Relaxed structures from a DFT study of In on Ga's site at the coherent twin boundary on (111) in GaP (F-43m); a rotation twin

They can include metastable forms, forms that only their symmetry keeps from distorting, and reference structures, such as a clean host or a free molecule. Many lattices were held, and may come from another functional. Learned potentials proposed many of the starting structures, and made any amorphous part.

A periodic cell with the fault and a point defect at one site (143 Ga, 1 In and 144 P atoms), relaxed in r2SCAN:
288
Lattice="11.5961 -6.695 0 0 13.3901 0 0 0 37.8991" pbc="T T T"
P 9.664 3.347 2.35
P 7.731 6.694 2.35
P 1.934 10.043 2.35
P 5.799 -3.347 2.35
P 9.665 -3.348 2.35
P 0.001 0 2.352
P 3.866 0 2.352
P 7.732 0 2.352
P 1.934 3.347 2.352
P 5.799 3.347 2.352
P 0.001 6.694 2.35
P 3.866 6.695 2.351
Ga 7.732 -4.463 3.135
Ga 1.934 -1.116 3.139
Ga 5.799 -1.115 3.139
Ga 9.665 -1.116 3.138
Ga 0.001 2.232 3.139
Ga 3.866 2.232 3.14
Ga 7.732 2.232 3.139
Ga 1.934 5.579 3.139
Ga 5.799 5.579 3.139
Ga 9.664 5.579 3.138
Ga 0.001 8.927 3.135
Ga 3.866 8.927 3.138
P 7.732 -4.464 5.499
P 1.934 -1.116 5.505
P 5.799 -1.115 5.505
P 9.665 -1.116 5.504
P 0.001 2.232 5.505
P 3.867 2.232 5.506
P 7.732 2.232 5.505
P 1.934 5.579 5.505
P 5.799 5.579 5.505
P 9.664 5.579 5.504
P 0.001 8.927 5.499
P 3.867 8.927 5.504
Ga 9.663 -5.579 6.289
Ga 3.866 -2.231 6.293
Ga 7.732 -2.233 6.289
Ga 1.934 1.116 6.294
Ga 5.799 1.116 6.294
Ga 9.666 1.117 6.289
Ga 0.001 4.463 6.293
Ga 3.866 4.463 6.294
Ga 7.732 4.464 6.293
Ga 1.933 7.812 6.289
Ga 5.801 7.812 6.289
Ga 0.001 11.156 6.289
P 9.66 -5.578 8.653
P 3.866 -2.231 8.658
P 7.733 -2.236 8.653
P 1.932 1.115 8.659
P 5.8 1.115 8.66
P 9.669 1.117 8.653
P 0.001 4.463 8.658
P 3.866 4.465 8.659
P 7.732 4.463 8.658
P 1.931 7.814 8.653
P 5.802 7.814 8.653
P 0 11.154 8.653
Ga 7.74 -0.004 9.438
Ga 3.867 6.704 9.438
Ga 11.589 6.691 9.438
Ga 5.8 -3.346 9.451
Ga 9.665 -3.349 9.452
Ga 3.866 0 9.453
Ga 1.933 3.348 9.453
Ga 5.8 3.348 9.453
Ga 9.664 3.346 9.452
Ga 0.003 6.695 9.451
Ga 7.73 6.695 9.452
Ga 1.933 10.044 9.451
P 9.666 -3.351 11.831
P 5.8 -3.344 11.83
P 3.866 0 11.832
P 7.748 -0.01 11.811
P 1.933 3.348 11.832
P 5.799 3.347 11.832
P 9.662 3.344 11.831
P 0.004 6.694 11.83
P 3.866 6.714 11.811
P 7.728 6.694 11.831
P 11.58 6.685 11.811
P 1.932 10.046 11.83
Ga 3.866 -2.231 12.624
Ga 7.735 -2.234 12.621
Ga 1.912 1.104 12.595
Ga 5.819 1.103 12.594
Ga 9.668 1.113 12.621
Ga 0.001 4.462 12.624
Ga 3.866 4.487 12.595
Ga 7.731 4.462 12.624
Ga 11.593 4.461 12.621
Ga 1.933 7.815 12.621
Ga 5.799 7.815 12.621
Ga 9.66 7.808 12.621
P 1.823 1.053 14.946
P 5.908 1.052 14.945
P 3.865 4.589 14.946
P 3.865 -2.229 14.991
P 7.748 -2.246 14.988
P 9.685 1.108 14.988
P 11.579 4.449 14.988
P 0.003 4.461 14.991
P 7.727 4.461 14.991
P 1.929 7.833 14.988
P 5.802 7.833 14.988
P 9.643 7.803 14.988
Ga 7.731 -4.464 15.783
Ga 11.561 -4.467 15.781
Ga 5.818 -1.146 15.78
Ga 9.668 -1.119 15.782
In 3.866 2.231 15.785
Ga 7.766 2.228 15.781
Ga 1.917 5.611 15.78
Ga 5.813 5.611 15.781
Ga 9.658 5.576 15.782
Ga 0 8.927 15.783
Ga 3.865 8.932 15.782
Ga 1.913 12.245 15.781
P 7.73 -4.464 18.152
P 11.595 -4.463 18.15
P 1.932 -1.117 18.151
P 5.798 -1.117 18.151
P 9.664 -1.117 18.15
P 7.731 2.232 18.151
P 1.932 5.58 18.15
P 5.797 5.58 18.151
P 9.662 5.578 18.15
P 0 8.926 18.152
P 3.865 8.928 18.15
P 3.866 2.231 18.29
Ga 5.798 -3.349 18.942
Ga 9.662 -3.348 18.942
Ga -0.001 -0.001 18.94
Ga 7.731 -0.001 18.94
Ga 9.663 3.347 18.942
Ga -0.001 6.695 18.942
Ga 3.865 6.696 18.94
Ga 7.73 6.694 18.942
Ga 1.932 10.042 18.942
Ga 3.865 -0.021 18.975
Ga 1.914 3.358 18.974
Ga 5.816 3.358 18.975
P 9.661 -3.346 21.31
P -0.001 0 21.308
P 3.865 -0.014 21.335
P 7.729 0 21.308
P 11.593 0 21.31
P 9.664 3.349 21.31
P 1.92 3.354 21.335
P 5.809 3.355 21.335
P 3.864 6.694 21.308
P 7.732 6.696 21.31
P 1.932 10.04 21.31
P 5.796 10.04 21.31
Ga 9.663 -5.577 22.098
Ga 7.728 -2.232 22.098
Ga 11.586 -2.226 22.113
Ga 1.93 1.114 22.104
Ga 5.799 1.115 22.104
Ga 9.661 1.118 22.098
Ga 3.864 4.465 22.104
Ga 7.74 4.469 22.113
Ga 1.931 7.809 22.098
Ga 5.798 7.809 22.098
Ga 3.864 11.147 22.113
Ga 0.001 11.158 22.097
P 9.663 -5.578 24.465
P 7.728 -2.232 24.465
P 11.59 -2.229 24.476
P 1.93 1.115 24.469
P 5.798 1.115 24.469
P 9.662 1.117 24.465
P 3.864 4.464 24.47
P 7.735 4.466 24.475
P 1.931 7.809 24.465
P 5.798 7.809 24.465
P 0 11.158 24.465
P 3.865 11.151 24.476
Ga 7.73 -4.464 25.252
Ga 11.594 -4.463 25.256
Ga 5.797 -1.117 25.256
Ga 9.657 -1.113 25.258
Ga 3.864 2.231 25.254
Ga 7.731 2.232 25.256
Ga 1.931 5.579 25.256
Ga 5.798 5.58 25.256
Ga 9.667 5.582 25.258
Ga -0.001 8.927 25.252
Ga 3.864 8.92 25.258
Ga 1.932 12.273 25.256
P 7.73 -4.464 27.618
P 11.595 -4.464 27.62
P 5.798 -1.117 27.62
P 9.661 -1.115 27.621
P 3.865 2.231 27.619
P 7.731 2.231 27.62
P 1.931 5.579 27.621
P 5.798 5.579 27.62
P 9.665 5.58 27.621
P -0.001 8.926 27.618
P 3.865 8.923 27.622
P 1.932 12.272 27.62
Ga 9.662 -3.348 28.412
Ga 0.001 0 28.415
Ga 3.865 -0.001 28.412
Ga 7.729 0 28.415
Ga 11.595 0 28.413
Ga 1.932 3.346 28.412
Ga 5.797 3.347 28.412
Ga 9.664 3.347 28.412
Ga 3.865 6.692 28.415
Ga 7.731 6.695 28.412
Ga 1.932 10.04 28.412
Ga 5.797 10.041 28.413
P 5.797 -3.348 30.79
P 9.662 -3.347 30.79
P 0 0 30.791
P 3.865 0 30.79
P 7.729 0 30.791
P 11.595 0 30.79
P 1.932 3.347 30.789
P 5.797 3.347 30.79
P 9.663 3.348 30.79
P 3.864 6.694 30.792
P 7.73 6.695 30.79
P 1.932 10.042 30.79
Ga 7.73 -4.463 31.58
Ga 1.933 -1.116 31.58
Ga 5.797 -1.116 31.58
Ga 9.662 -1.116 31.58
Ga -0.001 2.232 31.58
Ga 3.865 2.232 31.579
Ga 7.731 2.232 31.58
Ga 1.932 5.579 31.58
Ga 5.798 5.579 31.58
Ga 9.663 5.579 31.579
Ga -0.001 8.927 31.58
Ga 3.864 8.926 31.58
P 7.73 -4.463 33.944
P 1.932 -1.116 33.944
P 5.797 -1.116 33.944
P 9.663 -1.116 33.944
P -0.001 2.232 33.944
P 3.865 2.232 33.943
P 7.73 2.232 33.944
P 1.932 5.579 33.944
P 5.798 5.579 33.944
P 9.663 5.579 33.944
P -0.001 8.927 33.944
P 3.865 8.927 33.944
Ga 9.663 -5.579 34.731
Ga 3.865 -2.232 34.731
Ga 7.73 -2.232 34.731
Ga 1.933 1.116 34.731
Ga 5.797 1.116 34.731
Ga 9.663 1.116 34.731
Ga -0.001 4.463 34.731
Ga 3.865 4.463 34.731
Ga 7.73 4.463 34.731
Ga 1.932 7.811 34.731
Ga 5.797 7.81 34.731
Ga 0 11.158 34.731
P 9.664 -5.579 37.096
P 3.866 -2.231 37.096
P 7.731 -2.232 37.097
P 1.933 1.116 37.097
P 5.798 1.116 37.097
P 9.664 1.116 37.097
P 0.001 4.463 37.096
P 3.866 4.463 37.097
P 7.731 4.463 37.096
P 1.933 7.811 37.097
P 5.798 7.811 37.096
P 0 11.158 37.096
Ga 5.798 -3.347 37.884
Ga 9.664 -3.347 37.884
Ga 0 0 37.885
Ga 3.866 0 37.885
Ga 7.731 0 37.885
Ga 1.933 3.348 37.885
Ga 5.798 3.348 37.885
Ga 9.663 3.348 37.883
Ga 0 6.695 37.884
Ga 3.866 6.695 37.884
Ga 7.731 6.695 37.883
Ga 1.933 10.043 37.883

A periodic cell with the fault and a point defect at one site (143 Ga, 1 In and 144 P atoms), relaxed in r2SCAN:
288
Lattice="11.5961 -6.695 0 0 13.3901 0 0 0 37.8991" pbc="T T T"
P 3.865 -0.128 2.307
P 1.822 3.41 2.306
P 5.907 3.41 2.307
P 9.642 -3.341 2.35
P 0.003 0.001 2.354
P 7.727 0.001 2.353
P 11.578 0.014 2.35
P 9.685 3.354 2.35
P 3.865 6.69 2.354
P 7.747 6.709 2.35
P 1.928 10.019 2.35
P 5.802 10.019 2.351
Ga 7.731 -4.465 3.144
Ga 11.56 -4.46 3.142
Ga 5.812 -1.149 3.142
Ga 9.658 -1.114 3.143
In 3.865 2.231 3.144
Ga 7.766 2.235 3.141
Ga 1.912 5.607 3.142
Ga 5.818 5.607 3.141
Ga 9.668 5.581 3.144
Ga 0 8.926 3.144
Ga 3.865 8.92 3.143
Ga 1.918 12.241 3.141
P 5.797 -1.118 5.512
P 9.662 -1.116 5.512
P -0.001 2.231 5.512
P 7.73 2.231 5.512
P 1.932 5.578 5.512
P 5.798 5.578 5.512
P 9.664 5.578 5.512
P -0.001 8.925 5.513
P 3.865 8.924 5.512
P 7.73 8.925 5.513
P 1.932 12.272 5.512
P 3.865 2.23 5.649
Ga 9.663 -5.58 6.303
Ga 7.73 -2.233 6.303
Ga 11.595 -2.232 6.302
Ga 1.915 1.104 6.335
Ga 5.815 1.104 6.335
Ga 9.663 1.115 6.303
Ga 3.865 4.482 6.335
Ga 7.731 4.463 6.302
Ga 1.932 7.81 6.303
Ga 5.798 7.809 6.303
Ga 0 11.156 6.303
Ga 3.865 11.156 6.302
P 7.731 -2.234 8.67
P 1.919 1.107 8.693
P 5.81 1.107 8.693
P 9.663 1.113 8.67
P -0.001 4.461 8.669
P 3.865 4.476 8.693
P 7.73 4.462 8.669
P 11.593 4.461 8.67
P 1.933 7.81 8.67
P 5.796 7.81 8.67
P 9.662 7.808 8.67
P 3.864 11.156 8.669
Ga 9.663 -3.351 9.464
Ga 5.798 -3.348 9.464
Ga 3.865 -0.004 9.468
Ga 7.739 -0.007 9.478
Ga 1.931 3.347 9.468
Ga 5.799 3.347 9.468
Ga 9.662 3.344 9.464
Ga 0.001 6.694 9.464
Ga 3.865 6.704 9.479
Ga 7.728 6.694 9.464
Ga 11.586 6.688 9.479
Ga 1.931 10.042 9.464
P 5.799 -3.348 11.843
P 9.664 -3.35 11.842
P 3.866 -0.002 11.845
P 1.932 3.347 11.846
P 5.799 3.347 11.846
P 9.663 3.345 11.842
P 0.001 6.694 11.842
P 7.73 6.694 11.842
P 1.932 10.042 11.843
P 7.736 -0.004 11.853
P 3.866 6.699 11.853
P 11.592 6.691 11.853
Ga 7.733 -2.236 12.636
Ga 1.932 1.114 12.634
Ga 5.8 1.114 12.634
Ga 9.667 1.115 12.636
Ga 0 4.462 12.634
Ga 3.866 4.463 12.634
Ga 7.732 4.463 12.634
Ga 1.931 7.812 12.636
Ga 5.8 7.812 12.637
Ga 9.661 7.81 12.637
Ga -0.001 11.154 12.637
Ga 3.866 11.157 12.634
P 9.663 -5.579 15
P 3.867 -2.233 14.998
P 7.732 -2.233 15
P 1.933 1.115 14.998
P 5.799 1.116 14.998
P 9.666 1.116 15
P 0 4.463 14.998
P 3.866 4.463 14.998
P 7.732 4.463 14.998
P 1.932 7.811 15
P 5.8 7.811 15
P 0.001 11.157 15.001
Ga 7.732 -4.464 15.79
Ga 1.934 -1.116 15.786
Ga 5.799 -1.116 15.785
Ga 9.664 -1.116 15.786
Ga 0.001 2.232 15.786
Ga 3.866 2.231 15.785
Ga 7.732 2.231 15.786
Ga 1.934 5.579 15.786
Ga 5.799 5.579 15.786
Ga 9.664 5.579 15.786
Ga 0.001 8.927 15.79
Ga 3.866 8.926 15.786
P 7.732 -4.462 18.154
P 1.934 -1.115 18.152
P 5.8 -1.115 18.151
P 9.665 -1.115 18.152
P 0.002 2.233 18.151
P 3.867 2.232 18.151
P 7.733 2.233 18.151
P 1.934 5.58 18.151
P 5.8 5.58 18.152
P 9.665 5.58 18.152
P 0.002 8.928 18.154
P 3.867 8.927 18.152
Ga 5.799 -3.346 18.94
Ga 9.666 -3.346 18.94
Ga 0.002 0.001 18.939
Ga 3.867 0.001 18.939
Ga 7.732 0.001 18.939
Ga 1.935 3.349 18.939
Ga 5.8 3.348 18.939
Ga 9.665 3.349 18.94
Ga 0.002 6.695 18.94
Ga 3.867 6.696 18.939
Ga 7.733 6.696 18.94
Ga 1.935 10.044 18.94
P 5.798 -3.347 21.306
P 9.664 -3.347 21.305
P 0 0.001 21.305
P 3.866 0.001 21.305
P 7.731 0.001 21.305
P 1.933 3.348 21.305
P 5.798 3.348 21.305
P 9.664 3.348 21.306
P 0 6.695 21.306
P 3.866 6.696 21.305
P 7.731 6.695 21.306
P 1.933 10.043 21.306
Ga 9.663 -5.579 22.093
Ga 3.865 -2.231 22.093
Ga 7.731 -2.231 22.093
Ga 1.933 1.116 22.093
Ga 5.798 1.116 22.093
Ga 9.663 1.116 22.093
Ga 0 4.464 22.093
Ga 3.865 4.464 22.093
Ga 7.731 4.464 22.093
Ga 1.933 7.811 22.093
Ga 5.798 7.811 22.093
Ga 0 11.159 22.093
P 9.664 -5.579 24.458
P 3.865 -2.231 24.458
P 7.731 -2.231 24.459
P 1.933 1.116 24.458
P 5.798 1.116 24.458
P 9.663 1.116 24.458
P 0 4.464 24.458
P 3.865 4.464 24.458
P 7.731 4.464 24.458
P 1.933 7.811 24.459
P 5.798 7.811 24.458
P 0 11.159 24.458
Ga 7.731 -4.463 25.246
Ga 1.933 -1.116 25.245
Ga 5.798 -1.115 25.246
Ga 9.663 -1.116 25.246
Ga 0 2.233 25.245
Ga 3.865 2.232 25.246
Ga 7.731 2.232 25.245
Ga 1.932 5.579 25.245
Ga 5.798 5.58 25.246
Ga 9.663 5.579 25.246
Ga 0 8.927 25.246
Ga 3.865 8.927 25.246
P 7.731 -4.462 27.61
P 1.934 -1.115 27.61
P 5.798 -1.115 27.61
P 9.664 -1.115 27.61
P 0 2.234 27.61
P 3.866 2.233 27.611
P 7.731 2.233 27.61
P 1.932 5.58 27.61
P 5.799 5.58 27.61
P 9.664 5.58 27.611
P 0 8.928 27.61
P 3.865 8.928 27.611
Ga 5.798 -3.347 28.404
Ga 9.663 -3.347 28.404
Ga 0.001 0.001 28.401
Ga 3.865 0.001 28.404
Ga 7.73 0.001 28.401
Ga 1.933 3.348 28.404
Ga 5.798 3.348 28.404
Ga 9.664 3.348 28.404
Ga 0 6.696 28.404
Ga 3.865 6.695 28.401
Ga 7.731 6.696 28.404
Ga 1.932 10.043 28.404
P 5.797 -3.347 30.781
P 9.662 -3.347 30.781
P 0.001 0.002 30.777
P 3.865 0.001 30.782
P 7.728 0.002 30.777
P 1.932 3.348 30.782
P 5.797 3.348 30.782
P 9.663 3.348 30.781
P -0.001 6.696 30.781
P 3.865 6.693 30.777
P 7.73 6.696 30.781
P 1.932 10.043 30.781
Ga 7.73 -4.463 31.572
Ga 1.932 -1.115 31.57
Ga 5.797 -1.115 31.57
Ga 9.659 -1.113 31.566
Ga -0.001 2.232 31.57
Ga 3.864 2.232 31.573
Ga 7.73 2.232 31.57
Ga 1.932 5.58 31.57
Ga 5.797 5.58 31.57
Ga 9.666 5.582 31.566
Ga -0.001 8.928 31.572
Ga 3.864 8.924 31.566
P 7.73 -4.463 33.938
P 1.933 -1.116 33.934
P 5.796 -1.116 33.935
P 9.655 -1.111 33.929
P -0.001 2.233 33.934
P 3.865 2.232 33.938
P 7.73 2.233 33.934
P 1.931 5.579 33.935
P 5.798 5.579 33.934
P 9.67 5.584 33.929
P -0.001 8.927 33.938
P 3.864 8.918 33.929
Ga 9.664 -5.577 34.725
Ga 7.728 -2.231 34.725
Ga 11.586 -2.226 34.711
Ga 1.931 1.116 34.725
Ga 5.798 1.115 34.726
Ga 9.661 1.118 34.725
Ga 3.864 4.465 34.726
Ga 7.739 4.469 34.71
Ga 1.931 7.809 34.725
Ga 5.798 7.809 34.725
Ga 3.864 11.148 34.711
Ga 0.002 11.159 34.725
P 9.665 -5.577 37.092
P 7.727 -2.231 37.092
P 11.579 -2.222 37.071
P 1.932 1.116 37.093
P 5.797 1.115 37.093
P 9.66 1.118 37.092
P 3.864 4.463 37.093
P 7.746 4.472 37.071
P 1.931 7.807 37.092
P 5.798 7.807 37.092
P 3.865 11.139 37.071
P 0.003 11.159 37.092
Ga 9.659 -3.346 37.881
Ga 0 0 37.884
Ga 3.864 -0.025 37.854
Ga 7.73 0 37.884
Ga 11.592 0.002 37.881
Ga 9.666 3.35 37.881
Ga 1.91 3.359 37.853
Ga 5.818 3.359 37.854
Ga 3.865 6.694 37.884
Ga 7.734 6.697 37.881
Ga 1.932 10.038 37.881
Ga 5.797 10.038 37.881

A periodic cell with the fault and a point defect at one site (143 Ga, 1 In and 144 P atoms), relaxed in r2SCAN:
288
Lattice="11.5961 -6.695 0 0 13.3901 0 0 0 37.8991" pbc="T T T"
P 5.797 -3.347 2.356
P 9.663 -3.346 2.356
P 3.865 0 2.356
P 7.731 0 2.357
P 1.932 3.348 2.356
P 5.799 3.348 2.356
P 9.663 3.347 2.356
P 0 6.694 2.356
P 3.866 6.695 2.357
P 7.73 6.695 2.356
P 1.933 10.042 2.356
P 0 0.001 2.494
Ga 7.73 -4.463 3.146
Ga 5.798 -1.115 3.147
Ga 9.663 -1.115 3.147
Ga 3.865 2.232 3.145
Ga 7.731 2.231 3.147
Ga 1.933 5.58 3.147
Ga 5.798 5.579 3.147
Ga 0 8.926 3.145
Ga 3.865 8.926 3.148
Ga 1.95 -1.126 3.18
Ga 0 2.253 3.179
Ga 9.645 5.569 3.18
P 7.731 -4.463 5.513
P 1.945 -1.123 5.539
P 5.8 -1.117 5.515
P 9.664 -1.113 5.515
P 0 2.246 5.539
P 3.865 2.232 5.513
P 7.729 2.231 5.515
P 1.933 5.582 5.515
P 5.797 5.578 5.515
P 9.652 5.573 5.539
P 0.001 8.927 5.513
P 3.868 8.927 5.515
Ga 9.662 -5.577 6.308
Ga 3.875 -2.237 6.318
Ga 7.733 -2.231 6.303
Ga 1.935 1.118 6.308
Ga 5.797 1.115 6.303
Ga 9.663 1.118 6.303
Ga 0 4.475 6.317
Ga 3.864 4.464 6.303
Ga 7.722 4.458 6.317
Ga 1.934 7.813 6.303
Ga 5.8 7.809 6.303
Ga 0 11.157 6.308
P 9.663 -5.577 8.673
P 3.872 -2.234 8.68
P 7.733 -2.231 8.669
P 1.935 1.117 8.673
P 5.798 1.116 8.669
P 9.664 1.118 8.669
P 0.001 4.471 8.679
P 3.865 4.464 8.669
P 7.727 4.461 8.679
P 1.934 7.813 8.669
P 5.8 7.811 8.669
P 0.001 11.158 8.673
Ga 5.804 -3.35 9.469
Ga 9.665 -3.345 9.466
Ga 0.001 0.001 9.463
Ga 3.868 0 9.466
Ga 7.732 0.001 9.463
Ga 1.934 3.35 9.465
Ga 5.795 3.346 9.468
Ga 9.664 3.348 9.465
Ga 0.001 6.701 9.468
Ga 3.867 6.696 9.462
Ga 7.731 6.695 9.465
Ga 1.935 10.043 9.465
P 5.801 -3.348 11.845
P 9.664 -3.346 11.843
P 0.001 0.001 11.841
P 3.866 0 11.843
P 7.731 0.001 11.841
P 1.933 3.349 11.843
P 5.797 3.347 11.845
P 9.664 3.348 11.843
P 0.001 6.698 11.845
P 3.866 6.696 11.841
P 7.731 6.695 11.843
P 1.934 10.043 11.843
Ga 9.664 -5.579 12.631
Ga 3.867 -2.232 12.632
Ga 7.732 -2.23 12.633
Ga 1.933 1.116 12.631
Ga 5.798 1.115 12.633
Ga 9.663 1.117 12.633
Ga 0 4.465 12.632
Ga 3.865 4.464 12.633
Ga 7.73 4.463 12.632
Ga 1.934 7.812 12.633
Ga 5.798 7.81 12.633
Ga 0 11.159 12.631
P 9.664 -5.578 14.996
P 3.867 -2.231 14.996
P 7.732 -2.23 14.997
P 1.933 1.117 14.996
P 5.799 1.117 14.997
P 9.664 1.117 14.997
P 0.001 4.465 14.996
P 3.866 4.465 14.997
P 7.731 4.464 14.996
P 1.934 7.812 14.997
P 5.799 7.812 14.997
P 0.001 11.16 14.996
Ga 7.732 -4.463 15.783
Ga 1.934 -1.115 15.783
Ga 5.799 -1.115 15.784
Ga 9.664 -1.115 15.784
Ga 0.001 2.233 15.783
Ga 3.866 2.232 15.783
Ga 7.732 2.232 15.784
Ga 1.934 5.58 15.784
Ga 5.799 5.58 15.784
Ga 9.664 5.58 15.783
Ga 0.001 8.928 15.783
Ga 3.866 8.927 15.784
P 7.732 -4.462 18.149
P 1.934 -1.114 18.149
P 5.799 -1.115 18.15
P 9.664 -1.115 18.15
P 0.001 2.233 18.149
P 3.866 2.233 18.149
P 7.732 2.233 18.15
P 1.934 5.58 18.15
P 5.799 5.58 18.15
P 9.664 5.581 18.149
P 0.001 8.928 18.149
P 3.866 8.928 18.15
Ga 5.799 -3.346 18.938
Ga 9.664 -3.347 18.937
Ga 0.001 0.001 18.937
Ga 3.866 0.001 18.937
Ga 7.732 0.001 18.937
Ga 1.933 3.349 18.937
Ga 5.799 3.349 18.937
Ga 9.664 3.349 18.937
Ga 0.001 6.696 18.938
Ga 3.866 6.696 18.937
Ga 7.732 6.696 18.937
Ga 1.933 10.044 18.937
P 5.799 -3.347 21.303
P 9.664 -3.347 21.303
P 0.001 0.001 21.303
P 3.866 0.001 21.303
P 7.731 0.001 21.303
P 1.933 3.348 21.303
P 5.799 3.348 21.303
P 9.664 3.348 21.303
P 0.001 6.695 21.303
P 3.866 6.696 21.303
P 7.732 6.696 21.303
P 1.933 10.043 21.303
Ga 9.664 -5.579 22.091
Ga 3.865 -2.231 22.091
Ga 7.731 -2.231 22.091
Ga 1.933 1.116 22.091
Ga 5.798 1.116 22.09
Ga 9.664 1.116 22.09
Ga 0 4.463 22.091
Ga 3.866 4.464 22.09
Ga 7.732 4.464 22.091
Ga 1.933 7.811 22.09
Ga 5.799 7.811 22.091
Ga 0 11.159 22.091
P 9.664 -5.579 24.457
P 3.865 -2.231 24.457
P 7.731 -2.232 24.456
P 1.933 1.116 24.457
P 5.798 1.116 24.456
P 9.664 1.116 24.456
P 0 4.463 24.457
P 3.866 4.463 24.456
P 7.731 4.464 24.457
P 1.933 7.811 24.456
P 5.798 7.812 24.456
P 0 11.158 24.457
Ga 7.731 -4.464 25.245
Ga 1.933 -1.116 25.245
Ga 5.798 -1.115 25.243
Ga 9.663 -1.116 25.243
Ga 0 2.231 25.245
Ga 3.865 2.231 25.244
Ga 7.732 2.231 25.243
Ga 1.934 5.579 25.243
Ga 5.798 5.58 25.243
Ga 9.664 5.579 25.245
Ga 0 8.927 25.244
Ga 3.865 8.926 25.243
P 7.73 -4.464 27.61
P 1.932 -1.116 27.61
P 5.798 -1.115 27.608
P 9.662 -1.118 27.608
P 0 2.23 27.61
P 3.866 2.231 27.609
P 7.732 2.23 27.607
P 1.934 5.578 27.607
P 5.798 5.58 27.607
P 9.664 5.579 27.609
P 0 8.925 27.609
P 3.864 8.925 27.608
Ga 5.795 -3.347 28.398
Ga 9.663 -3.349 28.402
Ga 0 -0.001 28.405
Ga 3.865 -0.001 28.402
Ga 7.73 -0.001 28.404
Ga 1.932 3.347 28.402
Ga 5.801 3.348 28.397
Ga 9.663 3.346 28.402
Ga 0 6.691 28.397
Ga 3.865 6.694 28.403
Ga 7.731 6.694 28.402
Ga 1.932 10.042 28.402
P 5.791 -3.344 30.774
P 9.662 -3.349 30.78
P 0 -0.001 30.783
P 3.865 0.001 30.779
P 7.73 -0.001 30.782
P 1.933 3.346 30.779
P 9.664 3.347 30.779
P 5.805 3.351 30.773
P 0 6.686 30.774
P 3.865 6.694 30.782
P 7.731 6.696 30.779
P 1.931 10.042 30.779
Ga 7.722 -4.459 31.558
Ga 1.933 -1.117 31.572
Ga 5.796 -1.114 31.571
Ga 9.663 -1.118 31.571
Ga 0 2.232 31.572
Ga 3.874 2.236 31.558
Ga 7.733 2.232 31.571
Ga 1.933 5.577 31.571
Ga 5.8 5.58 31.571
Ga 9.663 5.578 31.572
Ga 0 8.916 31.558
Ga 3.863 8.927 31.571
P 7.714 -4.454 33.917
P 1.932 -1.116 33.938
P 5.795 -1.114 33.937
P 9.662 -1.12 33.937
P -0.001 2.232 33.938
P 3.881 2.24 33.917
P 7.734 2.232 33.936
P 1.933 5.575 33.937
P 5.8 5.58 33.937
P 9.663 5.579 33.937
P 0 8.907 33.917
P 3.862 8.927 33.937
Ga 9.642 -5.568 34.698
Ga 3.864 -2.232 34.728
Ga 7.727 -2.229 34.725
Ga 1.952 1.128 34.698
Ga 5.801 1.117 34.725
Ga 9.663 1.111 34.725
Ga 0 4.463 34.728
Ga 3.868 4.465 34.725
Ga 7.731 4.463 34.728
Ga 1.933 7.806 34.725
Ga 5.794 7.812 34.725
Ga 0 11.134 34.697
P 0 11.032 37.05
P 9.553 -5.516 37.051
P 3.862 -2.23 37.096
P 7.713 -2.218 37.093
P 5.819 1.123 37.093
P 9.659 1.093 37.093
P 2.041 1.179 37.05
P -0.001 4.46 37.097
P 3.882 4.477 37.093
P 7.734 4.465 37.096
P 1.936 7.789 37.093
P 5.776 7.818 37.093
Ga 5.792 -3.345 37.888
Ga 9.643 -3.318 37.885
In -0.001 0 37.889
Ga 3.9 0.003 37.885
Ga 7.73 0 37.888
Ga 9.648 3.315 37.885
Ga 1.953 3.377 37.885
Ga 5.803 3.35 37.887
Ga 0 6.689 37.888
Ga 3.865 6.695 37.888
Ga 7.695 6.698 37.885
Ga 1.948 10.01 37.885
